Relaxed surfaces of BaLa2Mn3Sn3 (P4/nmm)

Miller indices refer to the conventional cell with roughly a = 4.6 Å, c = 23.9 Å. A slab's termination, or an adsorbate's site, needn't be the most stable one. Unless it was free, the lattice is the bulk crystal's, which may come from another functional.

A (001) slab (4 Ba, 8 La, 12 Mn and 12 Sn atoms), relaxed in r2SCAN:
36
Lattice="4.5906 0 0 0 4.5906 0 0 0 60.7007" pbc="T T F"
Ba 1.148 1.148 7.887
Sn 3.443 3.443 9.094
Mn 3.443 1.148 10.702
Mn 1.148 3.443 10.702
Sn 1.148 1.148 12.387
La 3.443 3.443 13.298
La 1.148 1.148 15.799
Sn 3.443 3.443 16.732
Mn 3.443 1.148 18.408
Mn 1.148 3.443 18.408
Sn 1.148 1.148 20.084
La 3.443 3.443 21.023
La 1.148 1.148 23.512
Sn 3.443 3.443 24.432
Mn 3.443 1.148 26.117
Mn 1.148 3.443 26.117
Sn 1.148 1.148 27.742
Ba 3.443 3.443 28.909
Ba 1.148 1.148 31.792
Sn 3.443 3.443 32.959
Mn 3.443 1.148 34.584
Mn 1.148 3.443 34.584
Sn 1.148 1.148 36.268
La 3.443 3.443 37.189
La 1.148 1.148 39.678
Sn 3.443 3.443 40.617
Mn 3.443 1.148 42.292
Mn 1.148 3.443 42.292
Sn 1.148 1.148 43.969
La 3.443 3.443 44.901
La 1.148 1.148 47.403
Sn 3.443 3.443 48.314
Mn 3.443 1.148 49.999
Mn 1.148 3.443 49.999
Sn 1.148 1.148 51.606
Ba 3.443 3.443 52.813
